Relaxed surfaces of AsS (P21/c)

Miller indices refer to the conventional cell with roughly a = 9.9 Å, b = 9.7 Å, c = 8.5 Å, beta = 97.3°. A slab's termination, or an adsorbate's site, needn't be the most stable one. Unless it was free, the lattice is the bulk crystal's, which may come from another functional.

A (100) slab (32 As and 32 S atoms), relaxed in r2SCAN+rVV10:
64
Lattice="8.433 0 0 0 9.5817 0 0 0 33.1016" pbc="T T F"
S 3.121 4.884 6.922
S 7.338 9.488 6.922
As 6.155 1.509 7.948
As 1.939 3.282 7.948
As 4.271 6.089 8.424
As 0.054 8.283 8.424
S 4.469 0.354 8.953
S 0.252 4.437 8.953
S 0.708 0.447 9.744
S 4.924 4.344 9.744
S 2.747 6.902 9.9
S 6.964 7.47 9.9
As 7.27 1.507 10.207
As 3.053 3.284 10.207
As 1.502 5.203 10.71
As 5.718 9.169 10.71
As 2.663 0.419 12.412
As 6.879 4.372 12.412
As 5.43 6.32 13.047
As 1.214 8.052 13.047
S 1.401 2.112 13.219
S 5.618 2.679 13.219
S 3.524 5.319 13.514
S 7.74 9.053 13.514
S 8.224 4.999 14.148
S 4.008 9.374 14.148
As 8.338 1.306 14.734
As 4.121 3.485 14.734
As 6.627 6.164 15.27
As 2.411 8.209 15.27
S 1.187 0.232 16.257
S 5.403 4.559 16.257
S 1.707 5.023 16.845
S 5.924 9.35 16.845
As 4.7 1.373 17.831
As 0.483 3.418 17.831
As 2.989 6.097 18.367
As 7.206 8.276 18.367
S 3.103 0.208 18.953
S 7.319 4.583 18.953
S 7.803 0.528 19.588
S 3.587 4.262 19.588
S 1.493 6.902 19.882
S 5.709 7.47 19.882
As 5.897 1.529 20.055
As 1.68 3.261 20.055
As 0.231 5.21 20.69
As 4.448 9.162 20.69
As 1.392 0.413 22.392
As 5.609 4.378 22.392
As 4.057 6.298 22.894
As 8.274 8.074 22.894
S 0.147 2.111 23.201
S 4.363 2.679 23.201
S 2.186 5.238 23.358
S 6.403 9.135 23.358
S 6.858 5.144 24.148
S 2.642 9.228 24.148
As 7.056 1.298 24.677
As 2.84 3.492 24.677
As 5.172 6.3 25.154
As 0.955 8.073 25.154
S 8.205 0.093 26.18
S 3.989 4.698 26.18

A (100) slab (32 As and 32 S atoms), relaxed in r2SCAN+rVV10:
64
Lattice="8.433 0 0 0 9.5817 0 0 0 32.0696" pbc="T T F"
As 3.939 0.527 6.963
As 8.156 4.264 6.963
As 6.764 6.284 7.536
As 2.548 8.088 7.536
S 2.686 2.14 7.879
S 6.902 2.651 7.879
S 4.854 5.33 8.042
S 0.638 9.042 8.042
S 1.116 4.966 8.618
S 5.333 9.406 8.618
As 1.21 1.233 9.353
As 5.427 3.557 9.353
As 7.996 6.203 9.739
As 3.78 8.169 9.739
S 2.53 0.113 10.81
S 6.746 4.677 10.81
S 2.998 5.119 11.375
S 7.214 9.254 11.375
As 6.023 1.317 12.337
As 1.807 3.474 12.337
As 4.299 6.156 12.909
As 0.083 8.216 12.909
S 4.439 0.199 13.519
S 0.222 4.591 13.519
S 0.704 0.505 14.062
S 4.921 4.286 14.062
As 7.246 1.524 14.541
As 3.029 3.267 14.541
S 2.822 6.912 14.467
S 7.038 7.46 14.467
As 1.584 5.193 15.253
As 5.801 9.179 15.253
As 2.632 0.402 16.817
As 6.849 4.388 16.817
As 5.404 6.315 17.529
As 1.187 8.058 17.529
S 1.395 2.122 17.602
S 5.611 2.669 17.602
S 3.512 5.296 18.008
S 7.729 9.076 18.008
S 8.211 4.99 18.551
S 3.994 9.382 18.551
As 8.35 1.365 19.16
As 4.134 3.426 19.16
As 6.626 6.108 19.733
As 2.41 8.264 19.733
S 1.219 0.328 20.695
S 5.435 4.463 20.695
S 1.687 4.904 21.259
S 5.903 9.468 21.259
As 4.653 1.413 22.331
As 0.437 3.378 22.331
As 3.006 6.024 22.717
As 7.222 8.348 22.717
S 3.1 0.176 23.451
S 7.317 4.615 23.451
S 7.795 0.539 24.027
S 3.578 4.251 24.027
S 1.531 6.93 24.191
S 5.747 7.442 24.191
As 5.885 1.493 24.534
As 1.669 3.297 24.534
As 0.277 5.317 25.107
As 4.494 9.055 25.107

A (011) slab (32 As and 32 S atoms), relaxed in r2SCAN+rVV10:
64
Lattice="9.9835 0 0 -1.1171 12.7152 0 0 0 26.9243" pbc="T T F"
S 7.352 3.737 6.847
As 6.275 5.692 7.236
S 6.891 9.498 7.29
S 8.059 0.369 7.537
As 8.232 11.271 7.794
As 8.4 6.433 8.347
As 8.855 3.966 8.533
S 4.993 5.249 9.025
S 4.299 11.234 9.067
As 6.529 0.481 9.196
As 5.74 9.518 9.25
S 2.171 0.005 9.675
As 2.5 7.579 9.754
S 0.804 8.996 10.206
As 7.742 10.723 10.198
As 1.5 2.008 10.258
S 1.453 5.665 10.387
S 7.65 6.901 10.36
S 7.768 3.518 10.455
As 6.268 5.167 10.894
S 6.829 12.597 10.889
S 3.863 7.771 11.54
As 3.46 2.827 11.62
As 1.972 11.855 11.569
S 4.479 0.871 12.026
As -0.147 8.438 12.18
As 0.722 6.098 12.422
As 0.441 1.573 12.5
S 0.177 12.243 12.917
S 6.376 9.197 13.139
S 1.992 3.028 13.339
As 2.746 7.24 13.422
As 5.003 10.97 13.502
S 6.875 2.467 13.585
S 1.374 9.013 13.785
S 7.572 5.967 14.008
As 8.425 3.922 14.424
As 7.027 12.112 14.502
As 7.897 9.772 14.744
S 4.387 4.624 14.898
As 5.406 2.668 15.304
As 5.777 6.355 15.356
S 3.886 10.439 15.384
As 2.598 0.328 16.031
S 0.92 5.613 16.036
S 1.098 1.977 16.47
S 6.296 12.545 16.537
S 0.1 11.308 16.565
As 7.367 3.486 16.666
As 0.008 7.486 16.726
S 6.945 9.214 16.718
S 6.696 5.49 17.25
As 5.249 10.631 17.17
As 2.338 5.013 17.729
As 2.01 8.692 17.674
S 3.873 0.246 17.899
S 3.45 6.976 17.857
As 0.011 1.528 18.391
As -0.651 11.777 18.577
As -0.483 6.939 19.13
S 0.807 5.126 19.388
S 0.858 8.712 19.634
As 1.475 12.518 19.688
S 1.515 1.758 20.077

A (111) slab (48 As and 48 S atoms), relaxed in r2SCAN+rVV10:
96
Lattice="12.7641 0 0 -6.319 12.3105 0 0 0 28.2326" pbc="T T F"
S 5.542 6.171 7.071
S 9.332 5.178 7.18
As 3.513 5.4 7.337
As 0.413 11.003 7.264
S 2.427 12.027 7.389
S -0.061 5.253 7.557
As -1.816 6.686 7.612
S -3.283 11.838 7.792
S 7.41 8.948 8.059
S 0.771 8.982 8.176
S 5.929 12.196 8.279
As 9.719 3.306 8.362
As 3.958 3.223 8.536
As -3.465 9.847 8.87
As 5.609 10.035 8.879
As -0.626 3.661 8.961
As 1.47 0.602 9.05
As 6.562 5.796 9.059
S 6.073 3.572 9.192
As 6.124 0.031 9.305
As 8.615 0.212 9.604
As 2.931 6.24 9.64
S -1.891 6.971 9.855
S 2.668 4.053 10.219
S 4.982 6.767 10.366
As 0.95 9.167 10.423
S 9.292 3.842 10.537
S 2.69 10.601 10.72
S -0.695 10.724 10.709
As -4.404 11.166 10.807
As -1.545 5.01 10.885
S 6.376 10.252 11.022
S 0.126 2.04 12.007
As 10.876 1.204 12.299
S 3.861 1.489 12.257
As 7.813 7.214 12.31
S 7.237 1.602 12.551
As 5.471 3.043 12.648
S -3.022 8.379 12.601
S 3.682 8.216 12.925
S 1.5 5.417 13.081
S 8.202 5.252 13.335
As -2.025 11.928 13.449
S 0.204 8.699 13.717
As 3.494 6.14 13.829
As 5.035 11.595 13.842
As 0.397 12.309 13.969
As 1.058 2.047 14.092
As -0.184 6.498 14.14
As 6.922 8.547 14.263
As 10.144 2.405 14.404
As 2.284 9.26 14.391
S -5.65 12.157 14.516
As -3.42 8.927 14.784
S 5.435 3.292 14.898
S -0.627 3.128 15.152
S 9.955 0.329 15.308
S 3.896 0.166 15.632
As 8.167 5.502 15.585
S 6.401 6.943 15.682
As 5.825 1.331 15.923
As 2.761 7.341 15.934
S -2.988 7.055 15.976
S 0.748 6.505 16.226
S 0.943 10.603 17.21
As 2.419 3.534 17.348
As -1.042 9.689 17.426
S -4.75 10.131 17.524
S 4.629 10.254 17.513
S 4.346 4.702 17.696
As 6.369 11.689 17.809
S 8.656 1.778 17.866
S -1.794 4.491 18.013
S 2.765 1.574 18.378
As 10.707 2.305 18.593
As 5.022 8.333 18.629
As 7.514 8.513 18.928
S 7.565 4.973 19.041
As 7.076 2.748 19.174
As -0.596 7.943 19.183
As 1.5 4.883 19.272
As 1.71 10.821 19.354
As -1.981 11.009 19.362
As 9.68 5.321 19.696
As 3.919 5.239 19.87
S 1.39 8.659 19.953
S 6.548 11.873 20.056
S -0.091 11.908 20.174
S -2.162 9.017 20.441
As 2.69 1.859 20.62
S 0.935 3.292 20.675
S 4.892 8.828 20.844
As 10.125 3.145 20.896
As 6.906 9.853 20.969
S 4.306 3.366 21.053
S 8.096 2.374 21.162

A (210) slab (48 As and 48 S atoms), relaxed in r2SCAN+rVV10:
96
Lattice="8.433 0 0 1.3225 21.5675 0 0 0 31.2015" pbc="T T F"
S 7.605 2.274 7.012
As 0.139 0.402 7.772
S 8.214 20.639 8.449
As 6.36 3.185 8.644
S 4.562 1.794 8.835
S 3.165 6.484 9.248
As 2.006 4.574 9.423
As 8.176 16.227 9.536
S 0.727 1.206 9.813
S 6.847 14.437 9.763
As 5.659 0.155 9.984
As 7.275 1.969 10.648
S 8.739 5.128 10.836
As 6.851 17.945 10.807
S 4.88 16.985 10.867
As 4.29 6.885 11.147
As 3.126 3.554 11.431
S 7.361 10.651 11.429
As 5.337 14.819 11.381
S 1.11 16.201 11.351
S 4.977 4.741 11.52
As 2.552 19.561 11.71
As 4.033 21.561 12.064
As 8.525 8.902 12.215
S 9.094 20.259 12.596
As 1.547 5.003 12.755
S 2.757 6.905 12.822
As 7.978 16.948 12.839
S 7.012 7.458 13.098
As 6.114 11.539 13.062
S 6.611 15.21 13.209
S 5.382 20.179 13.278
S 4.453 10.012 13.379
S 1.463 1.124 13.572
As 3.762 18.649 13.74
S 5.736 1.658 13.755
As 6.943 3.566 13.886
As 1.811 13.259 13.947
S 2.944 15.201 13.894
S 0.693 9.834 14.212
As 9.712 21.286 14.536
As 5.719 8.546 14.593
As 7.222 10.509 15.086
S 3.555 3.761 15.263
As 5.425 4.923 15.351
S 2.547 19.61 15.37
As 4.227 1.584 15.451
S 8.606 13.69 15.462
S 8.26 3.337 15.74
As 4.206 15.443 15.75
S 7.209 18.985 15.832
As 3.008 12.104 15.851
S 4.878 13.266 15.939
As 1.211 6.518 16.116
As 2.714 8.481 16.608
As 8.476 17.309 16.665
S 7.74 7.193 16.99
S 5.489 1.826 17.307
As 6.622 3.768 17.254
As 1.49 13.461 17.316
S 2.697 15.369 17.446
As 5.993 19.946 17.461
S 6.969 15.903 17.629
S 3.98 7.015 17.822
S 4.373 18.416 17.924
S 1.822 1.818 17.992
As 2.319 5.488 18.139
S 1.421 9.569 18.104
As 0.455 0.08 18.362
S 5.676 10.122 18.38
As 6.886 12.024 18.447
S 9.094 18.335 18.606
As 8.341 8.125 18.986
As 5.722 17.034 19.137
As 7.204 19.034 19.492
S 3.456 12.286 19.682
As 3.096 2.208 19.82
S 1.072 6.376 19.773
As 5.307 13.473 19.771
S 7.323 0.826 19.85
As 4.143 10.143 20.054
S 3.553 0.042 20.334
S 8.127 11.899 20.365
As 2.904 20.649 20.395
As 1.158 15.058 20.554
As 2.774 16.873 21.217
S 1.586 2.59 21.439
S 7.706 15.821 21.389
As 0.257 0.801 21.665
As 6.427 12.454 21.778
S 5.268 10.544 21.953
S 3.871 15.233 22.366
As 2.073 13.842 22.557
S 1.541 17.956 22.753
As 8.294 16.626 23.429
S 9.261 14.754 24.19

A (001) slab (32 As and 32 S atoms), relaxed in r2SCAN+rVV10:
64
Lattice="9.5817 0 0 0 9.9835 0 0 0 35.0307" pbc="T T F"
S 0.548 8.162 6.961
As 8.999 9.457 8.444
As 1.809 7.084 8.504
S 7.491 8.129 9.439
S 0.428 5.596 9.47
As 1.394 9.09 9.948
S 9.095 2.187 10.843
As 8.537 6.668 10.801
S 4.473 7.413 11.047
As 1.43 3.025 11.708
S 0.441 8.157 11.694
As 3.271 6.175 12.518
As 7.956 1.533 12.604
As 5.22 8.911 12.595
S 1.981 1.254 12.993
S 0.488 4.469 13.168
S 4.821 4.923 13.569
S 6.87 7.854 13.705
As 0.142 0.441 14.024
As 3.251 8.21 14.007
As 8.299 3.497 14.152
S 5.192 1.431 14.968
As 6.002 6.206 15.017
S 0.21 6.913 15.321
S 9.212 2.011 15.605
As 3.379 2.561 15.777
S 4.244 7.427 15.807
As 6.227 0.683 16.76
As 1.349 5.59 16.776
As 9.092 8.432 16.876
S 2.586 0.871 17.077
S 4.514 3.88 17.222
S 9.305 4.428 17.809
S 7.377 7.437 17.954
As 4.301 9.859 18.155
As 6.14 2.718 18.255
As 1.436 7.625 18.27
S 9.035 0.881 19.224
As 8.17 5.747 19.253
S 4.421 6.297 19.425
S 5.001 1.395 19.709
As 1.211 2.102 20.014
S 0.402 6.877 20.062
As 3.509 4.811 20.879
As 8.042 0.098 21.024
As 4.933 7.867 21.006
S 2.08 0.454 21.326
S 0.03 3.385 21.462
S 5.279 3.839 21.863
S 6.772 7.054 22.037
As 3.166 6.775 22.427
As 0.429 9.38 22.435
As 8.062 2.133 22.513
S 5.232 0.151 23.336
As 6.22 5.282 23.323
S 9.264 0.895 23.984
As 3.746 1.64 24.229
S 4.304 6.121 24.188
As 6.185 9.202 25.083
S 2.7 0.179 25.592
S 5.219 2.712 25.561
As 6.6 1.223 26.527
As 4.208 8.835 26.587
S 5.339 0.146 28.069

A (110) slab (32 As and 32 S atoms), relaxed in r2SCAN+rVV10:
64
Lattice="8.433 0 0 1.3225 13.7742 0 0 0 28.4547" pbc="T T F"
S 6.856 0.77 7.246
As 8.158 2.575 7.51
S 8.965 10.616 7.472
As 1.528 8.622 7.693
S 8.301 7.119 7.893
As 5.35 0.674 8.911
S 4.864 2.894 9.002
S 5.877 9.558 8.988
S 1.105 2.074 9.242
As 6.822 3.861 9.207
As 7.644 10.972 9.249
As 6.998 7.679 9.636
S 2.039 8.81 9.899
As 2.569 5.126 10.595
As 3.139 12.255 10.726
S 6.628 0.574 10.775
As 7.974 2.362 10.887
As 8.543 9.249 10.859
S 2.898 0.347 11.365
As 4.064 6.886 11.59
S 0.68 5.515 11.658
As 4.415 10.53 12.055
As 3.765 3.587 12.216
S 5.402 5.168 12.277
S 1.536 12.043 12.319
S 6.251 11.642 12.534
As 5.522 13.715 13.165
S 2.819 7.464 13.386
S 7.021 7.906 13.714
As 1.297 5.834 13.831
As 2.906 11.203 13.948
S 2.549 3.967 14.071
S 7.207 3.142 14.384
As 8.172 9.68 14.507
As 8.459 1.275 14.624
S 4.057 12.977 14.741
S 8.259 13.419 15.069
As 5.556 7.168 15.29
S 4.827 9.241 15.921
S 1.109 8.841 16.136
S 4.354 1.941 16.178
As 5.99 3.522 16.238
As 6.663 10.353 16.4
S 0.642 1.594 16.796
As 5.692 0.223 16.865
S 6.858 6.762 17.089
As 1.781 4.747 17.568
As 2.535 11.635 17.596
S 3.128 6.535 17.68
As 7.939 8.628 17.729
As 7.187 1.983 17.86
S 9.039 12.073 18.556
As 4.08 13.204 18.819
As 2.933 3.248 19.248
S 8.651 5.035 19.213
As 3.434 9.911 19.205
S 4.892 4.215 19.453
As 4.406 6.435 19.544
S 5.201 11.326 19.467
S 2.777 13.764 20.561
As 9.549 12.261 20.762
As 1.597 4.534 20.945
S 2.112 10.267 20.983
S 2.899 6.339 21.209

A (11-1) slab (32 As and 32 S atoms), relaxed in r2SCAN+rVV10:
64
Lattice="12.1852 0 0 4.9209 11.7774 0 0 0 24.0916" pbc="T T F"
As 4.843 5.958 7.009
S 10.264 4.925 7.643
S 6.859 5.175 7.592
S 6.225 10.988 7.574
As 14.928 11.199 7.619
S 9.925 1.644 7.886
S 12.78 10.491 7.921
As 12.428 4.425 8.144
S 3.586 4.485 8.189
As 12.812 6.908 8.183
S 9.496 10.327 8.239
As 2.021 1.147 8.312
S 4.513 7.759 8.314
As 4.524 0.789 8.356
As 10.314 7.014 8.512
As 7.468 9.469 8.715
As 6.856 4.667 9.786
As 15.299 10.475 9.991
As 9.601 2.157 10.067
As 4.37 4.648 10.241
S 13.513 7.215 10.247
As 12.787 10.658 10.185
S 12.483 3.989 10.352
As 4.64 7.132 10.486
S 7.675 1.089 10.592
S 4.381 1.214 10.578
S 10.188 6.706 10.735
As 2.156 0.729 10.786
S 6.983 10.249 10.79
S 11.014 0.58 10.929
S 6.847 6.671 10.865
As 12.151 5.911 11.525
As 9.876 9.849 12.566
S 6.092 3.402 13.163
S 15.18 9.089 13.227
As 2.765 3.253 13.305
S 2.858 5.511 13.301
S 11.839 9.054 13.357
S 12.725 2.769 13.514
S 9.431 2.893 13.5
As 5.201 8.628 13.606
S 9.544 11.77 13.74
S 8.514 8.545 13.845
As 9.24 5.101 13.907
As 5.472 11.111 13.851
As 7.505 1.826 14.024
As 6.728 5.285 14.101
As 15.171 11.093 14.306
As 14.559 6.291 15.377
As 11.713 8.746 15.58
As 12.583 3.193 15.736
As 2.9 2.835 15.78
S 5.328 8.001 15.777
S 12.531 5.433 15.853
As 9.215 8.852 15.908
S 6.256 11.274 15.903
As 9.599 11.335 15.948
S 7.181 2.338 16.206
S 9.248 5.268 16.171
S 11.763 10.835 16.448
As 7.099 4.56 16.473
S 3.617 4.772 16.518
S 15.168 10.584 16.5
As 4.999 9.801 17.083

A (010) slab (32 As and 32 S atoms), relaxed in r2SCAN+rVV10:
64
Lattice="8.433 0 0 1.3225 9.8955 0 0 0 32.4856" pbc="T T F"
S 7.174 1.804 6.837
As 2.557 8.346 7.529
As 8.633 3.186 7.845
As 3.793 6.166 7.813
As 5.816 0.882 8.368
S 9.087 7.89 8.518
S 7.332 4.685 8.911
S 5.374 7.403 8.858
S 4.43 2.556 9.066
As 3.989 9.122 9.438
S 2.6 5.255 9.479
S 0.665 1.871 9.637
As 5.976 3.617 10.353
As 1.26 6.812 10.429
As 7.121 1.362 10.456
S 2.734 8.384 11.16
S 6.889 8.284 11.736
As 3.014 1.493 12.309
As 1.759 3.678 12.515
As 5.415 6.743 12.526
S 4.896 1.971 13.342
As 8.142 9.094 13.43
S 8.606 2.476 13.61
S 6.716 5.219 13.575
S 1.083 7.372 14.038
As 1.56 0.768 14.225
S 2.953 4.651 14.152
S 4.816 7.926 14.382
As 4.259 3.128 15.2
As 7.94 6.202 15.182
As 6.717 8.408 15.379
S 2.78 1.568 15.952
S 6.997 1.568 16.534
As 2.5 8.408 17.106
As 8.475 3.128 17.286
As 3.724 6.202 17.304
S 9.032 7.926 18.104
As 5.777 0.768 18.26
S 7.17 4.651 18.334
S 5.3 7.372 18.448
S 4.389 2.476 18.876
S 2.5 5.219 18.91
S 0.679 1.971 19.144
As 3.925 9.094 19.055
As 5.975 3.678 19.97
As 1.198 6.743 19.959
As 7.231 1.493 20.176
S 2.673 8.284 20.75
S 6.95 8.384 21.325
As 2.905 1.362 22.03
As 1.76 3.617 22.132
As 5.477 6.812 22.057
S 4.881 1.871 22.849
S 6.817 5.255 23.006
As 8.206 9.122 23.048
S 8.646 2.556 23.42
S 3.116 4.685 23.575
S 1.158 7.403 23.628
S 4.871 7.89 23.968
As 1.6 0.882 24.118
As 4.416 3.186 24.641
As 8.01 6.166 24.673
As 6.774 8.346 24.956
S 2.957 1.804 25.649

A (101) slab (32 As and 32 S atoms), relaxed in r2SCAN+rVV10:
64
Lattice="9.5817 0 0 0 13.8957 0 0 0 27.151" pbc="T T F"
S 8.899 8.07 7.262
S 0.905 1.155 7.772
S 0.425 11.487 7.981
S 1.613 5.703 8.086
As 7.663 6.607 8.327
As 1.324 7.938 8.271
As 1.951 13.104 8.286
As 9.269 4.662 8.543
S 7.611 13.665 9.494
As 8.451 11.564 9.609
As 9.286 1.266 9.691
S 5.108 4.742 9.809
S 4.688 11.857 10.172
S 0.593 8.25 10.389
As 3.366 10.067 10.641
As 8.325 7.038 10.722
As 1.47 13.681 10.683
As 6.218 3.113 10.775
S 9.048 4.877 10.801
S 4.784 8.341 10.861
As 3.348 5.143 11.191
S 2.588 3.015 11.286
S 0.299 11.951 11.345
As 4.338 1.604 11.485
As 5.42 12.154 12.31
S 6.945 10.531 12.652
As 5.921 8.514 12.819
As 3.329 10.936 13.01
S 8.955 1.718 13.05
S 4.548 5.364 13.104
As 6.216 3.858 13.181
S 5.123 1.899 13.591
S 0.332 9.037 13.56
S 9.339 5.572 14.047
As 1.425 7.078 13.97
As 8.12 0 14.141
S 4.165 9.217 14.101
As 1.131 2.422 14.332
S 2.154 0.404 14.499
As 0.629 12.677 14.841
As 9.129 9.331 15.666
S 5.09 12.88 15.806
S 7.379 7.921 15.865
As 8.139 5.792 15.96
S 9.575 2.594 16.29
S 4.257 6.058 16.35
As 3.534 3.898 16.429
As 1.427 7.823 16.376
As 8.157 0.868 16.51
As 6.261 11.15 16.468
S 5.384 2.685 16.762
S 9.479 12.975 16.979
S 0.317 6.194 17.342
As 4.495 9.67 17.46
As 3.66 13.267 17.542
S 2.82 11.166 17.657
As 4.479 6.274 18.608
As 2.872 4.329 18.824
As 6.115 2.998 18.88
As 6.742 11.727 18.865
S 6.404 5.232 19.065
S 5.215 13.345 19.17
S 5.696 9.781 19.379
S 4.108 2.865 19.889

A (22-1) slab (64 As and 64 S atoms), relaxed in r2SCAN+rVV10:
128
Lattice="13.8376 0 0 5.591 17.5573 0 0 0 29.4881" pbc="T T F"
As 10.841 13.886 6.94
S 12.741 15.04 7.202
As 18.531 15.061 7.263
S 16.586 16.156 7.457
S 9.198 15.195 7.737
S 4.381 13.071 8.305
S 11.078 12.542 8.755
As 7.569 11.403 9.066
As 14.739 11.518 9.254
As 12.985 15.553 9.374
As 5.832 15.763 9.392
S 16.675 10.418 9.517
S 14.409 7.874 9.623
S 7.814 8.175 9.616
As 9.419 9.788 9.599
As 16.327 16.871 9.573
As 13.128 9.646 9.796
S 11.421 17.157 9.785
As 9.649 15.722 9.874
S 18.477 17.523 9.933
As 6.093 9.588 10.021
As 4.131 4.036 10.305
S 5.851 5.464 10.439
As 4.496 13.889 10.435
As 11.349 13.945 10.425
S 10.423 6.286 10.48
As 12.34 5.131 10.571
As 16.343 8.492 10.637
S 7.709 12.799 10.759
S 16.391 14.959 10.782
S 2.421 5.096 11.315
S 14.262 12.313 11.324
S 11.78 3.146 11.552
S 9.788 10.327 11.752
S 4.715 2.682 12.029
S 6.248 10.071 12.208
As 13.527 10.325 12.186
As 1.004 1.556 12.408
As 8.218 1.613 12.528
As 6.271 5.924 12.603
As 9.831 6.979 12.552
S 15.407 9.142 12.601
As 7.994 11.459 12.584
As 2.953 0.005 12.76
S 10.175 0.527 12.76
As 13.163 5.804 12.843
S 7.006 15.872 12.783
S 13.478 15.565 12.949
S 11.924 7.574 13.247
As 12.204 17.341 13.194
S 4.565 7.269 13.283
As 19.077 17.194 13.343
As 3.008 5.602 13.441
As 17.239 11.881 13.583
S 9.851 14.091 13.596
As 11.654 3.952 13.675
As 4.975 4.066 13.724
S 9.696 5.058 13.743
As 11.711 12.86 13.939
S 5.103 13.328 13.939
As 15.476 16.151 13.894
S 1.166 2.861 14.176
S 7.877 2.428 14.617
S 15.446 12.878 14.564
S 3.415 0.454 14.925
S 10.983 10.904 14.871
S 3.856 10.47 15.313
S 13.757 0.004 15.549
As 7.149 0.471 15.549
As 8.976 14.738 15.594
S 9.165 8.274 15.745
As 13.886 9.266 15.764
As 7.207 9.379 15.813
As 1.621 1.451 15.905
S 14.601 16.798 15.892
As 15.853 7.73 16.047
As 5.375 13.695 16.145
S 6.936 5.758 16.241
S 14.296 6.063 16.205
As 12.248 13.548 16.294
S 10.973 15.324 16.539
As 5.697 7.528 16.645
S 8.686 12.804 16.728
As 15.907 13.327 16.728
S 17.445 15.017 16.705
As 10.866 1.873 16.904
S 3.453 4.19 16.887
As 9.03 6.353 16.936
As 12.59 7.407 16.885
As 10.643 11.719 16.96
As 4.019 11.775 17.08
As 5.334 3.007 17.302
S 12.612 3.261 17.28
S 14.146 10.65 17.459
S 9.073 3.005 17.736
S 7.08 10.186 17.936
S 4.598 1.019 18.164
S 16.439 8.236 18.173
S 11.152 0.533 18.729
S 8.06 15.93 18.706
As 2.517 4.84 18.851
As 6.521 8.2 18.917
S 8.438 7.046 19.008
S 13.009 7.868 19.049
As 13.103 16.944 19.063
As 6.118 17 19.053
As 14.73 9.296 19.183
As 12.768 3.744 19.467
S 5.974 13.366 19.555
As 14.802 15.167 19.614
As 5.732 3.685 19.692
S 13.03 13.733 19.703
As 9.441 3.544 19.889
S 11.046 5.157 19.872
S 4.451 5.458 19.865
As 8.124 14.019 19.915
S 2.186 2.914 19.971
As 18.62 15.126 20.096
As 11.466 15.336 20.115
As 4.122 1.814 20.234
As 11.291 1.929 20.423
S 7.783 0.79 20.733
S 0.642 0.261 21.183
S 15.253 15.694 21.751
S 7.866 14.733 22.031
As 5.92 15.828 22.225
S 11.71 15.849 22.286
As 13.611 17.003 22.548

A (10-1) slab (32 As and 32 S atoms), relaxed in r2SCAN+rVV10:
64
Lattice="9.5817 0 0 0 12.1852 0 0 0 27.9702" pbc="T T F"
S 0.146 7.854 6.976
S 9.22 1.242 7.064
S 0.715 4.471 7.143
As 1.578 2.402 7.153
As 8.859 9.948 7.192
As 8.499 4.536 8.492
As 1.346 10.461 8.514
As 8.057 2.057 8.739
As 1.444 7.962 8.83
S 7.34 9.83 8.83
S 2.073 2.005 9.311
S 0.482 11.093 10.433
As 3.357 4.975 10.455
S 4.458 10.307 10.453
As 5.146 0.297 10.551
As 0.196 2.179 10.564
S 5.224 3.668 10.557
S 9.32 4.418 10.606
S 4.406 6.963 10.556
S 0.041 7.731 10.573
As 8.377 9.607 10.828
S 6.889 0.318 11.98
As 6.079 6.885 12.053
As 3.257 0.632 12.178
As 6.297 4.383 12.34
As 3.365 10.31 12.44
S 2.642 4.566 12.568
S 0.216 0.532 13.915
As 1.365 7.453 13.869
S 5.045 10.151 13.937
S 4.326 1.287 13.988
As 9.197 2.736 13.996
As 4.406 4.645 13.974
S 9.117 6.095 13.982
S 0.254 9.416 14.033
S 5.007 6.849 14.056
As 6.156 12.113 14.101
S 7.433 2.816 15.402
As 8.156 9.256 15.53
As 1.506 2.998 15.63
As 8.048 6.749 15.792
As 1.288 0.496 15.917
S 2.098 7.063 15.991
As 3.586 9.96 17.142
S 9.196 0.419 17.415
S 4.529 2.964 17.364
S 0.434 3.714 17.413
As 4.987 5.203 17.406
As 0.355 7.085 17.42
S 4.832 11.835 17.397
As 8.148 2.407 17.515
S 5.272 8.473 17.537
S 9.249 9.259 17.517
S 6.863 5.377 18.659
S 2.549 9.737 19.141
As 6.235 11.605 19.141
As 3.266 5.324 19.231
As 3.708 2.846 19.478
As 6.137 9.106 19.456
S 5.506 2.911 20.827
As 6.369 4.979 20.817
As 4.068 9.619 20.778
S 4.429 6.139 20.906
S 4.937 11.712 20.994
